Relaxed structures from a DFT study of interstitial H in amorphous Ga2O3

They can include metastable forms and reference structures, such as a clean host or a free molecule. Learned potentials proposed many of the starting structures, and made any amorphous part.

A periodic cell (Ga72HO108, charge +1), relaxed in HSE06:
181
Lattice="12.7443 0 0 0 12.7443 0 0 0 12.7443" pbc="T T T"
O 3.44 11.116 0.222
Ga 7.945 12.048 0.239
O 4.192 3.77 0.486
O 0.969 12.408 0.541
O 8.962 10.496 0.636
Ga 1.682 10.684 0.628
O 10.856 3.945 0.704
O 9.801 7.731 0.744
O 6.263 11.295 0.678
O 1.601 5.242 0.838
O 5.158 6.303 0.841
Ga 8.066 7.06 0.773
Ga 11.836 12.374 0.819
O 7.759 5.301 0.949
Ga 5.913 4.494 1.034
Ga 6.008 9.499 1.042
O 0.989 2.603 1.109
Ga 8.69 3.684 1.093
Ga 2.102 1.124 1.307
O 12.705 7.444 1.303
O 6.898 2.932 1.416
O 8.379 0.51 1.56
Ga 11.996 2.829 1.601
Ga 2.691 3.923 1.621
Ga 4.569 11.789 1.611
O 11.193 1.123 1.661
O 11.569 10.717 1.653
O 7.08 8.267 1.815
Ga 11.015 7.343 2.027
O 3.054 7.647 2.043
Ga 1.491 6.612 2.172
O 1.531 9.935 2.305
Ga 9.768 10.385 2.335
O 5.341 0.508 2.359
Ga 6.954 1.401 2.39
O 4.742 10.09 2.377
O 3.006 2.395 2.524
Ga 4.523 6.467 2.622
O 2.856 12.633 2.637
O 9.322 3.119 2.698
O 5.569 4.913 2.926
Ga 3.179 9.259 2.907
Ga 9.624 1.163 2.995
O 2.928 5.299 2.991
O 10.806 8.866 3.15
O 12.083 3.732 3.242
O 10.481 6.162 3.223
Ga 12.617 10.272 3.162
Ga 4.155 1.391 3.476
Ga 10.344 4.397 3.546
O 8.162 10.081 3.478
O 0.147 12.076 3.515
O 10.046 11.907 3.592
O 5.337 7.698 3.814
Ga 7.022 8.582 3.752
O 7.899 1.105 3.952
O 0.86 6.55 3.97
O 5.622 2.225 4.317
O 8.287 7.317 4.29
Ga 1.737 12.739 4.267
O 10.777 1.672 4.399
Ga 5.589 4.04 4.511
Ga 11.649 0.116 4.66
Ga 12.691 2.801 4.706
Ga 9.96 8.058 4.656
O 3.164 9.223 4.69
Ga 2.281 5.389 4.799
Ga 8.92 11.121 4.87
O 3.111 1.234 5.018
O 0.075 9.783 4.969
O 1.643 3.645 5.071
O 9.36 4.53 5.142
O 0.489 1.127 5.179
Ga 6.795 0.96 5.415
Ga 8.102 5.873 5.491
Ga 4.555 8.167 5.489
O 9.92 9.71 5.542
O 2.396 11.607 5.547
O 3.245 6.774 5.602
Ga 0.034 6.996 5.553
O 4.129 4.279 5.709
O 6.575 4.958 5.742
O 6.366 9.333 5.666
O 5.356 12.395 5.769
O 10.979 7.057 5.869
Ga 1.86 9.854 5.929
O 7.851 12.056 5.987
Ga 2.999 2.835 6.146
O 11.9 3.71 6.119
O 11.065 12.032 6.253
Ga 11.566 10.2 6.363
Ga 3.671 0.028 6.452
Ga 6.407 11.018 6.505
Ga 10.124 3.628 6.567
O 1.072 5.775 6.555
O 0.867 8.226 6.741
O 5.569 7.223 6.801
O 6.977 2.02 6.911
O 8.419 7.072 6.878
Ga 5.078 5.413 7.043
O 9.783 2 7.249
O 3.215 9.138 7.192
O 4.045 1.725 7.279
Ga 0.499 4.206 7.279
Ga 2.485 7.166 7.29
Ga 7.053 8.275 7.31
O 0.52 10.823 7.483
Ga 10.762 0.446 7.676
O 2.042 3.298 7.727
Ga 10.107 6.836 7.708
O 9.649 4.905 7.836
O 11.172 9.045 7.779
O 8.109 9.919 7.889
O 3.586 5.88 8.127
O 5.577 10.709 8.13
O 2.888 12.058 8.056
Ga 8.164 1.462 8.246
Ga 5.498 2.3 8.211
O 12.45 0.854 8.35
H 0.47 10.228 8.269
O 5.675 4.166 8.389
Ga 3.775 10.417 8.411
O 11.801 6.482 8.536
Ga 12.715 8.058 8.457
Ga 1.067 12.329 8.54
O 9.303 0.119 8.79
O 12.361 3.844 8.84
Ga 9.765 9.694 8.938
O 6.387 0.884 9.048
O 1.776 7.354 9.086
O 6.608 8.278 9.199
O 9.513 7.74 9.274
Ga 8.885 4.405 9.427
Ga 2.618 3.085 9.47
Ga 7.027 10.093 9.474
O 10.926 11.166 9.478
O 8.105 2.761 9.613
O 0.415 9.369 9.677
Ga 12.512 2.215 9.794
O 7.576 5.592 9.888
Ga 3.102 6.148 9.901
O 4.264 2.591 10.044
Ga 11.847 5.286 9.969
O 1.552 1.687 10.054
Ga 5.945 4.747 10.149
Ga 7.916 7.368 10.116
O 3.467 9.66 10.065
Ga 5.634 0.043 10.442
O 1.031 11.856 10.361
O 2.231 4.616 10.499
Ga 1.97 8.704 10.518
O 8.701 10.02 10.489
O 10.218 4.753 10.617
O 3.893 12.229 10.568
Ga 10.053 12.675 10.563
O 10.96 1.704 10.65
O 4.844 6.118 10.655
Ga 12.181 10.665 10.772
O 6.115 11.022 10.764
Ga 2.321 0.297 11.101
O 12.539 3.694 11.302
O 12.713 6.413 11.303
O 8.398 0.214 11.431
Ga 7.52 2.116 11.358
Ga 4.416 10.509 11.431
O 2.737 7.269 11.48
O 6.224 3.673 11.6
O 11.211 9.12 11.606
Ga 10.665 3.274 11.729
O 5.966 1.16 11.883
Ga 4.594 2.49 11.931
Ga 1.008 4.934 11.902
O 7.921 7.898 11.868
O 11.265 11.954 11.874
Ga 9.388 9.192 12.07
O 1.067 9.433 12.134
O 8.908 2.861 12.237
Ga 4.46 7.175 12.155
Ga 12.495 8.005 12.284
O 5.036 8.921 12.333
O 3.099 1.29 12.47

A periodic cell (Ga72HO108, charge -1), relaxed in r2SCAN:
181
Lattice="12.7443 0 0 0 12.7443 0 0 0 12.7443" pbc="T T T"
O 3.477 11.193 0.179
Ga 7.899 12.051 0.26
O 4.155 3.858 0.39
Ga 1.637 10.82 0.359
O 9.789 7.604 0.532
O 8.935 10.499 0.629
O 10.839 4.017 0.75
Ga 7.997 7.083 0.702
O 6.248 11.263 0.701
O 1.566 5.277 0.79
Ga 11.784 12.421 0.849
O 7.702 5.318 0.922
O 5.147 6.333 0.9
O 0.886 12.505 0.891
Ga 8.669 3.725 1.107
Ga 5.854 4.507 1.077
Ga 5.965 9.476 1.098
Ga 2.124 1.171 1.268
O 1.025 2.692 1.303
O 12.633 7.445 1.327
O 6.872 2.952 1.43
O 8.355 0.538 1.565
Ga 2.658 3.953 1.604
Ga 4.55 11.772 1.624
O 11.157 1.202 1.688
Ga 11.997 2.912 1.652
O 11.505 10.744 1.677
O 7.117 8.287 1.839
Ga 10.903 7.307 1.93
Ga 1.465 6.649 2.123
O 3.033 7.677 2.125
O 1.574 10.045 2.188
Ga 9.682 10.402 2.344
O 5.397 0.433 2.401
Ga 6.939 1.433 2.449
O 3.218 2.41 2.368
O 4.702 10.086 2.43
O 2.899 12.687 2.6
O 9.288 3.165 2.734
Ga 4.467 6.487 2.689
Ga 9.621 1.221 2.973
O 5.513 4.915 2.964
O 2.86 5.278 2.981
O 10.468 8.797 2.974
Ga 3.099 9.318 2.998
Ga 12.682 10.225 3.04
O 10.382 6.183 3.193
O 12.062 3.773 3.329
Ga 4.17 1.352 3.456
O 8.051 10.194 3.513
Ga 10.323 4.437 3.592
O 10.01 11.953 3.585
O 0.117 11.977 3.656
Ga 7.004 8.626 3.798
O 0.827 6.596 3.916
O 5.333 7.723 3.853
O 7.967 1.142 3.986
O 5.685 2.179 4.234
Ga 1.742 12.737 4.154
O 8.227 7.323 4.334
O 10.861 1.693 4.397
Ga 5.586 3.982 4.522
Ga 11.526 0.029 4.633
Ga 9.949 8.017 4.598
O 12.544 9.328 4.675
Ga 12.596 2.75 4.803
Ga 2.094 5.395 4.763
O 3.076 9.112 4.801
Ga 8.929 11.141 4.916
O 3.068 1.274 4.959
O 1.578 3.604 5.072
O 9.395 4.597 5.202
O 2.631 11.585 5.177
O 0.435 1.005 5.373
Ga 6.817 0.97 5.421
Ga 0.106 7.493 5.368
Ga 8.05 5.896 5.53
O 9.913 9.69 5.491
O 3.337 6.541 5.566
Ga 4.54 8.037 5.566
O 6.653 4.801 5.749
O 6.443 9.327 5.737
O 5.414 12.378 5.694
O 4.226 4.072 5.811
O 11.061 7.131 5.823
O 7.9 12.11 6.052
Ga 2.954 2.767 6.163
Ga 2.132 10.09 6.211
Ga 11.603 10.196 6.241
O 10.822 12.034 6.212
O 11.888 3.638 6.261
Ga 3.702 12.628 6.389
O 1.029 5.901 6.484
Ga 6.458 11.04 6.493
Ga 10.092 3.668 6.634
O 5.777 7.048 6.713
O 0.468 11.058 6.748
O 1.076 8.426 6.757
O 6.837 2.011 6.93
O 8.507 7.063 6.914
Ga 5.113 5.311 7.044
Ga 0.683 0.118 7.155
O 9.57 2.03 7.182
O 3.667 8.631 7.233
O 3.969 1.561 7.306
Ga 0.485 4.358 7.313
Ga 2.52 7.034 7.264
Ga 7.131 8.274 7.292
O 3.13 11.191 7.516
Ga 10.492 0.453 7.631
H 2.052 0.603 7.58
O 1.986 3.314 7.708
Ga 10.231 6.955 7.651
O 11.251 9.112 7.743
O 9.782 4.952 7.929
O 8.272 9.909 7.902
O 3.6 5.743 8.138
O 12.152 0.994 8.196
O 5.793 10.719 8.183
Ga 8.031 1.514 8.28
Ga 5.362 2.265 8.254
O 5.724 4.112 8.418
Ga 0.111 8.269 8.422
Ga 4.119 9.976 8.411
O 11.912 6.641 8.476
O 9.131 0.105 8.815
Ga 9.874 9.739 8.937
O 12.462 3.983 8.963
O 6.352 0.932 9.124
O 1.817 7.338 9.077
O 6.661 8.318 9.165
O 9.61 7.765 9.311
Ga 2.504 3.015 9.463
Ga 8.946 4.417 9.475
Ga 7.157 10.143 9.48
O 10.978 11.26 9.477
O 8.125 2.795 9.65
Ga 12.435 2.215 9.769
O 0.495 9.421 9.778
Ga 11.793 5.487 9.891
O 7.631 5.612 9.911
Ga 3.119 6.077 9.905
O 1.439 1.579 9.989
O 4.18 2.531 9.992
Ga 6.002 4.75 10.141
Ga 7.968 7.396 10.088
O 3.604 9.488 10.102
O 3.863 12.18 10.397
Ga 5.602 0.017 10.471
O 2.206 4.548 10.508
O 8.799 10.089 10.506
O 10.839 1.741 10.565
O 4.897 6.11 10.647
Ga 2.016 8.651 10.576
Ga 10.004 12.7 10.562
O 10.285 4.789 10.668
Ga 12.233 10.75 10.775
O 6.145 11.009 10.796
Ga 2.309 0.242 10.991
O 12.675 6.359 11.318
O 1.183 11.545 11.257
Ga 7.5 2.107 11.39
Ga 4.433 10.488 11.435
O 8.344 0.24 11.452
O 12.584 3.418 11.475
O 2.755 7.135 11.472
O 6.214 3.625 11.558
O 11.288 9.203 11.664
Ga 10.693 3.28 11.767
O 7.832 7.984 11.825
O 5.901 1.142 11.921
Ga 4.543 2.502 11.895
Ga 0.943 4.835 11.879
O 11.206 12.033 11.898
Ga 9.429 9.203 12.072
Ga 4.459 7.142 12.166
O 8.91 2.887 12.257
Ga 12.54 7.996 12.287
O 1.282 9.131 12.299
O 3.02 1.324 12.367
O 5.001 8.899 12.388

A periodic cell (Ga72HO108, charge -1), relaxed in HSE06:
181
Lattice="12.7443 0 0 0 12.7443 0 0 0 12.7443" pbc="T T T"
O 3.483 11.186 0.179
Ga 7.909 12.049 0.262
O 4.173 3.824 0.419
Ga 1.644 10.819 0.357
O 9.782 7.611 0.553
O 8.942 10.496 0.634
O 10.835 3.983 0.742
Ga 8 7.077 0.71
O 6.255 11.263 0.704
O 1.579 5.28 0.785
O 7.696 5.315 0.931
O 5.124 6.322 0.904
Ga 11.787 12.408 0.857
O 0.887 12.494 0.897
Ga 8.662 3.716 1.1
Ga 5.853 4.509 1.105
Ga 5.962 9.479 1.097
O 1.011 2.691 1.247
Ga 2.111 1.173 1.261
O 12.628 7.428 1.324
O 6.873 2.957 1.441
O 8.351 0.536 1.567
Ga 11.994 2.889 1.645
Ga 2.657 3.955 1.598
Ga 4.552 11.777 1.62
O 11.161 1.183 1.698
O 11.509 10.741 1.698
O 7.102 8.28 1.835
Ga 10.903 7.299 1.94
Ga 1.46 6.643 2.129
O 3.024 7.674 2.143
O 1.578 10.043 2.187
Ga 9.69 10.388 2.347
O 5.379 0.459 2.378
Ga 6.936 1.429 2.443
O 3.148 2.415 2.403
O 4.697 10.092 2.419
O 2.897 12.696 2.6
O 9.291 3.152 2.721
Ga 4.456 6.488 2.693
Ga 9.616 1.216 2.975
O 5.497 4.917 2.977
O 2.846 5.279 2.982
O 10.465 8.784 2.983
Ga 3.101 9.32 2.995
Ga 12.696 10.233 3.05
O 10.379 6.151 3.17
O 12.065 3.743 3.323
Ga 4.159 1.37 3.447
O 8.059 10.174 3.511
Ga 10.328 4.417 3.579
O 10.006 11.948 3.585
O 0.128 11.977 3.668
Ga 7.005 8.612 3.798
O 0.818 6.598 3.921
O 5.328 7.724 3.854
O 7.951 1.136 3.98
O 5.676 2.185 4.233
Ga 1.754 12.738 4.16
O 8.239 7.325 4.336
O 10.856 1.683 4.394
Ga 5.591 3.984 4.533
Ga 11.527 0.027 4.625
Ga 9.944 8.047 4.617
O 12.532 9.33 4.675
Ga 12.599 2.745 4.805
Ga 2.083 5.404 4.766
O 3.081 9.125 4.796
Ga 8.922 11.137 4.903
O 3.078 1.278 4.964
O 1.575 3.616 5.103
O 9.401 4.585 5.192
O 2.64 11.592 5.187
O 0.44 1.008 5.36
Ga 6.812 0.964 5.42
Ga 0.099 7.499 5.371
Ga 8.071 5.89 5.521
O 9.919 9.71 5.497
O 3.319 6.55 5.567
Ga 4.526 8.036 5.563
O 6.655 4.823 5.743
O 6.454 9.323 5.738
O 5.422 12.373 5.706
O 4.233 4.082 5.817
O 11.053 7.145 5.825
O 7.899 12.099 6.039
Ga 2.967 2.77 6.17
Ga 2.15 10.093 6.221
Ga 11.614 10.204 6.248
O 10.851 12.046 6.216
O 11.891 3.634 6.255
Ga 3.711 12.635 6.39
O 1.023 5.906 6.492
Ga 6.465 11.031 6.496
Ga 10.101 3.672 6.629
O 5.752 7.06 6.72
O 0.483 11.059 6.745
O 1.063 8.427 6.757
O 6.843 1.996 6.932
O 8.503 7.061 6.905
Ga 5.106 5.32 7.048
Ga 0.687 0.118 7.145
O 9.577 2.039 7.179
O 3.638 8.66 7.22
O 3.984 1.566 7.302
Ga 0.505 4.343 7.294
Ga 2.508 7.044 7.265
Ga 7.127 8.268 7.289
O 3.132 11.212 7.524
Ga 10.502 0.471 7.621
H 2.056 0.621 7.568
O 2.005 3.317 7.717
Ga 10.225 6.946 7.653
O 11.254 9.132 7.748
O 9.776 4.955 7.917
O 8.263 9.908 7.908
O 3.6 5.768 8.138
O 12.161 0.991 8.195
O 5.792 10.701 8.178
Ga 8.041 1.516 8.279
Ga 5.37 2.266 8.257
O 5.711 4.115 8.418
Ga 0.102 8.272 8.424
Ga 4.11 9.989 8.41
O 11.9 6.652 8.49
O 9.153 0.122 8.813
O 12.47 3.982 8.941
Ga 9.865 9.738 8.938
O 6.359 0.944 9.134
O 1.816 7.349 9.076
O 6.667 8.307 9.161
O 9.602 7.766 9.295
Ga 2.506 3.018 9.474
Ga 8.944 4.424 9.465
Ga 7.151 10.128 9.481
O 10.962 11.249 9.505
O 8.134 2.8 9.639
Ga 12.44 2.224 9.763
O 0.485 9.416 9.787
Ga 11.81 5.473 9.888
O 7.63 5.612 9.903
Ga 3.118 6.087 9.903
O 1.439 1.588 10.003
O 4.176 2.527 9.998
Ga 6.003 4.753 10.139
Ga 7.972 7.395 10.086
O 3.595 9.504 10.099
O 3.865 12.185 10.408
Ga 5.6 0.018 10.467
O 2.212 4.558 10.508
O 8.785 10.056 10.508
O 10.858 1.738 10.573
O 10.288 4.786 10.647
Ga 2.013 8.658 10.572
Ga 10.018 12.704 10.566
O 4.893 6.101 10.652
Ga 12.229 10.742 10.788
O 6.138 11.009 10.784
Ga 2.309 0.243 10.994
O 12.68 6.36 11.315
O 1.181 11.549 11.263
Ga 7.501 2.107 11.372
O 12.574 3.456 11.441
Ga 4.435 10.488 11.434
O 8.359 0.235 11.457
O 6.211 3.612 11.536
O 2.768 7.152 11.462
O 11.285 9.196 11.679
Ga 10.687 3.284 11.754
O 7.848 7.958 11.827
O 5.911 1.14 11.912
Ga 4.555 2.495 11.894
Ga 0.948 4.843 11.878
O 11.213 12.031 11.908
Ga 9.427 9.194 12.078
O 8.901 2.895 12.243
Ga 4.465 7.142 12.164
Ga 12.541 7.992 12.29
O 1.274 9.134 12.294
O 3.027 1.314 12.374
O 5.01 8.898 12.385

A periodic cell (Ga72HO108, charge -1), relaxed in r2SCAN:
181
Lattice="12.7443 0 0 0 12.7443 0 0 0 12.7443" pbc="T T T"
O 3.445 11.15 0.238
Ga 7.909 12.061 0.237
O 4.14 3.841 0.423
Ga 1.597 10.823 0.383
O 9.773 7.611 0.541
O 8.921 10.5 0.619
O 6.23 11.289 0.626
O 10.809 4.048 0.748
Ga 7.983 7.085 0.714
O 1.575 5.271 0.766
O 5.186 6.338 0.838
Ga 11.779 12.449 0.847
O 7.72 5.321 0.929
Ga 5.876 4.497 1.012
Ga 5.984 9.499 1.044
O 0.879 12.525 0.973
Ga 8.689 3.732 1.113
O 1.018 2.712 1.315
O 12.629 7.426 1.301
Ga 2.101 1.166 1.371
O 6.886 2.942 1.398
O 8.377 0.524 1.55
Ga 11.986 2.942 1.633
Ga 2.643 3.936 1.611
Ga 4.546 11.783 1.63
O 11.163 1.231 1.679
O 11.514 10.77 1.656
O 7.103 8.31 1.83
Ga 10.906 7.303 1.915
O 3.044 7.65 1.995
Ga 1.465 6.634 2.087
O 1.514 9.993 2.131
Ga 9.693 10.436 2.328
O 5.404 0.459 2.375
Ga 6.969 1.432 2.416
O 3.17 2.402 2.442
O 4.734 10.08 2.403
Ga 4.493 6.484 2.623
O 9.283 3.154 2.739
O 2.924 12.639 2.716
Ga 3.092 9.299 2.82
O 5.54 4.922 2.916
Ga 9.66 1.192 2.999
O 2.891 5.296 2.957
O 10.537 8.825 2.956
Ga 12.632 10.152 3.038
O 10.365 6.202 3.193
O 12.035 3.813 3.3
Ga 4.201 1.359 3.471
O 8.093 10.219 3.49
Ga 10.295 4.446 3.584
O 10.064 11.974 3.556
O 5.302 7.72 3.822
Ga 6.988 8.667 3.786
O 0.186 11.785 3.839
O 0.811 6.546 3.87
O 7.973 1.126 3.959
O 5.706 2.231 4.24
O 8.212 7.345 4.306
Ga 1.789 12.672 4.306
O 10.845 1.679 4.419
Ga 5.568 4.038 4.503
Ga 9.931 8.026 4.55
O 2.986 9.136 4.615
Ga 11.669 0.077 4.701
Ga 12.632 2.779 4.724
Ga 2.115 5.4 4.73
O 12.595 9.234 4.684
Ga 8.993 11.194 4.889
O 3.16 1.267 5.011
O 1.61 3.625 5.006
O 0.531 1.103 5.125
O 9.334 4.586 5.182
Ga 0.019 7.357 5.338
Ga 6.868 1.025 5.411
Ga 8.062 5.932 5.522
Ga 4.449 8.123 5.48
O 9.918 9.691 5.452
O 2.635 11.597 5.536
O 3.257 6.645 5.563
O 6.455 9.353 5.612
O 6.564 4.967 5.735
O 5.479 12.427 5.659
O 4.178 4.169 5.765
O 10.972 7.083 5.8
Ga 1.923 9.907 6.005
O 7.946 12.133 6.044
Ga 2.927 2.829 6.139
O 11.87 3.631 6.201
Ga 11.575 10.154 6.226
O 10.853 12.024 6.205
Ga 3.83 0.044 6.391
O 0.989 5.829 6.442
Ga 6.504 11.044 6.399
Ga 10.083 3.671 6.605
O 0.968 8.279 6.723
O 5.579 7.235 6.784
O 0.452 10.849 6.84
O 6.862 2.07 6.919
O 8.423 7.09 6.934
Ga 5.069 5.406 7.021
O 3.388 8.992 7.071
O 9.578 2.041 7.189
Ga 2.402 7.02 7.233
O 3.926 1.696 7.338
Ga 0.428 4.318 7.307
Ga 7.056 8.335 7.301
Ga 10.55 0.484 7.598
O 1.95 3.324 7.701
Ga 10.178 6.987 7.652
O 11.176 9.05 7.729
O 9.729 4.955 7.895
O 8.29 9.905 7.905
O 5.844 10.45 8.009
O 3.647 11.81 8.002
O 3.551 5.807 8.104
Ga 5.38 2.328 8.239
Ga 0.719 12.214 8.23
O 12.181 0.967 8.27
Ga 8.036 1.492 8.275
O 5.681 4.179 8.4
Ga 0.053 8.263 8.418
Ga 4.099 10.051 8.372
H 2.805 12.098 8.447
O 11.88 6.621 8.453
O 9.171 0.11 8.795
O 6.303 0.895 9.031
O 12.398 3.973 8.95
Ga 9.87 9.738 8.952
O 1.796 7.377 9.053
O 6.676 8.296 9.202
O 9.607 7.75 9.346
Ga 2.509 3.034 9.446
Ga 8.915 4.402 9.447
Ga 7.164 10.118 9.47
O 11.018 11.247 9.464
O 8.059 2.79 9.643
Ga 12.407 2.222 9.767
O 0.461 9.443 9.753
Ga 11.758 5.486 9.879
O 7.614 5.594 9.924
Ga 3.095 6.11 9.885
O 4.185 2.57 10.015
O 1.431 1.662 10.079
Ga 5.972 4.761 10.147
Ga 7.968 7.37 10.107
O 3.559 9.565 10.052
Ga 5.569 0.058 10.439
O 2.188 4.581 10.473
Ga 1.994 8.685 10.547
O 8.8 10.109 10.513
O 10.816 1.763 10.593
O 10.245 4.795 10.646
O 4.872 6.133 10.613
O 3.83 12.242 10.582
Ga 9.998 12.732 10.55
O 6.081 11.028 10.667
Ga 12.201 10.734 10.83
Ga 2.238 0.29 11.079
O 12.662 6.363 11.291
O 1.131 11.564 11.348
O 8.324 0.255 11.427
Ga 7.484 2.137 11.412
O 2.751 7.178 11.44
Ga 4.398 10.531 11.436
O 12.555 3.454 11.476
O 6.191 3.678 11.602
O 11.27 9.196 11.672
Ga 10.672 3.308 11.763
O 7.82 7.987 11.836
O 5.894 1.176 11.886
Ga 4.506 2.499 11.918
Ga 0.937 4.847 11.858
O 11.174 12.046 11.901
Ga 4.454 7.168 12.137
Ga 9.41 9.198 12.075
O 8.9 2.904 12.253
Ga 12.536 7.986 12.268
O 5.001 8.927 12.34
O 1.252 9.139 12.261
O 2.998 1.334 12.46

A periodic cell (Ga72HO108, charge -1), relaxed in HSE06:
181
Lattice="12.7443 0 0 0 12.7443 0 0 0 12.7443" pbc="T T T"
O 3.453 11.152 0.231
Ga 7.915 12.059 0.238
O 4.155 3.82 0.437
Ga 1.606 10.823 0.379
O 9.763 7.614 0.555
O 8.927 10.498 0.622
O 6.237 11.285 0.634
O 10.805 4.017 0.742
Ga 7.981 7.081 0.719
O 1.583 5.272 0.762
O 5.156 6.332 0.847
O 7.705 5.319 0.936
Ga 11.783 12.437 0.854
Ga 5.865 4.502 1.049
Ga 5.975 9.499 1.048
O 0.881 12.516 0.977
Ga 8.671 3.723 1.106
O 1.01 2.709 1.283
O 12.62 7.412 1.299
Ga 2.094 1.168 1.358
O 6.878 2.949 1.413
O 8.368 0.526 1.549
Ga 11.982 2.921 1.629
Ga 2.643 3.937 1.603
Ga 4.549 11.786 1.625
O 11.165 1.214 1.685
O 11.516 10.765 1.676
O 7.086 8.302 1.828
Ga 10.9 7.298 1.923
O 3.028 7.648 2.024
Ga 1.456 6.628 2.092
O 1.52 9.996 2.13
Ga 9.697 10.424 2.329
O 5.39 0.472 2.365
Ga 6.963 1.428 2.41
O 3.135 2.405 2.45
O 4.72 10.085 2.393
Ga 4.476 6.488 2.631
O 9.281 3.145 2.724
O 2.919 12.652 2.714
Ga 3.09 9.301 2.829
O 5.521 4.929 2.934
Ga 9.653 1.188 2.998
O 2.875 5.293 2.958
O 10.52 8.812 2.961
Ga 12.647 10.162 3.044
O 10.359 6.177 3.174
O 12.032 3.792 3.293
Ga 4.189 1.373 3.463
O 8.096 10.199 3.49
Ga 10.294 4.431 3.57
O 10.053 11.969 3.553
O 5.293 7.728 3.825
Ga 6.989 8.652 3.79
O 0.19 11.785 3.849
O 0.8 6.546 3.875
O 7.958 1.127 3.952
O 5.695 2.233 4.241
O 8.221 7.344 4.311
Ga 1.793 12.677 4.302
O 10.837 1.672 4.411
Ga 5.575 4.036 4.515
Ga 9.925 8.052 4.567
O 2.991 9.146 4.623
Ga 11.67 0.082 4.694
Ga 12.637 2.784 4.722
Ga 2.1 5.407 4.729
O 12.575 9.233 4.677
Ga 8.984 11.187 4.874
O 3.165 1.276 5.012
O 1.61 3.637 5.034
O 0.532 1.111 5.092
O 9.344 4.58 5.175
Ga 0.014 7.372 5.338
Ga 6.863 1.016 5.408
Ga 8.077 5.925 5.518
Ga 4.437 8.111 5.482
O 9.926 9.711 5.457
O 2.64 11.607 5.532
O 3.238 6.646 5.563
O 6.474 9.347 5.62
O 6.575 4.968 5.734
O 5.486 12.416 5.666
O 4.19 4.173 5.775
O 10.969 7.099 5.8
Ga 1.943 9.916 6.021
O 7.946 12.122 6.028
Ga 2.942 2.834 6.146
O 11.877 3.622 6.199
Ga 11.588 10.167 6.231
O 10.883 12.038 6.209
Ga 3.837 0.047 6.381
Ga 6.513 11.035 6.404
O 0.98 5.831 6.452
Ga 10.092 3.673 6.599
O 0.967 8.28 6.721
O 5.576 7.231 6.774
O 0.472 10.842 6.842
O 6.862 2.045 6.922
O 8.426 7.088 6.925
Ga 5.072 5.406 7.026
O 3.39 9 7.071
O 9.582 2.047 7.181
Ga 2.388 7.012 7.233
O 3.941 1.692 7.331
Ga 0.446 4.301 7.294
Ga 7.059 8.329 7.294
Ga 10.558 0.499 7.593
O 1.966 3.322 7.709
Ga 10.178 6.98 7.652
O 11.18 9.069 7.73
O 9.731 4.957 7.884
O 8.282 9.905 7.911
O 5.843 10.447 8.01
O 3.65 11.805 7.987
O 3.558 5.825 8.105
Ga 5.385 2.326 8.243
Ga 0.733 12.225 8.237
O 12.178 0.977 8.281
Ga 8.047 1.498 8.273
O 5.674 4.177 8.401
Ga 0.047 8.27 8.415
Ga 4.102 10.051 8.372
O 11.87 6.636 8.468
H 2.86 12.119 8.478
O 9.189 0.13 8.796
O 12.409 3.976 8.935
Ga 9.862 9.736 8.951
O 6.315 0.918 9.057
O 1.798 7.384 9.05
O 6.678 8.288 9.19
O 9.598 7.754 9.329
Ga 8.918 4.413 9.437
Ga 2.505 3.038 9.46
Ga 7.158 10.105 9.471
O 10.996 11.237 9.492
O 8.078 2.797 9.631
Ga 12.406 2.232 9.767
O 0.451 9.434 9.763
Ga 11.774 5.479 9.878
O 7.615 5.597 9.912
Ga 3.098 6.119 9.882
O 4.175 2.565 10.017
O 3.551 9.577 10.05
O 1.426 1.672 10.093
Ga 5.977 4.764 10.143
Ga 7.971 7.371 10.102
Ga 5.566 0.058 10.44
O 2.193 4.592 10.474
Ga 1.991 8.69 10.543
O 8.783 10.076 10.514
O 10.832 1.762 10.612
O 10.251 4.795 10.629
O 4.871 6.126 10.618
O 3.829 12.245 10.575
Ga 10.01 12.737 10.556
O 6.073 11.028 10.658
Ga 12.195 10.727 10.84
Ga 2.237 0.29 11.076
O 12.667 6.37 11.289
O 8.337 0.25 11.432
Ga 7.484 2.136 11.388
O 2.764 7.192 11.429
Ga 4.399 10.529 11.432
O 1.129 11.567 11.354
O 12.545 3.492 11.451
O 6.188 3.659 11.573
O 11.266 9.191 11.686
Ga 10.664 3.315 11.755
O 7.83 7.965 11.835
O 5.902 1.171 11.882
Ga 4.518 2.496 11.914
Ga 0.941 4.859 11.856
O 11.182 12.044 11.91
Ga 4.46 7.167 12.133
Ga 9.406 9.19 12.08
O 8.885 2.915 12.24
Ga 12.535 7.985 12.272
O 5.005 8.926 12.339
O 1.246 9.14 12.258
O 3.003 1.327 12.457
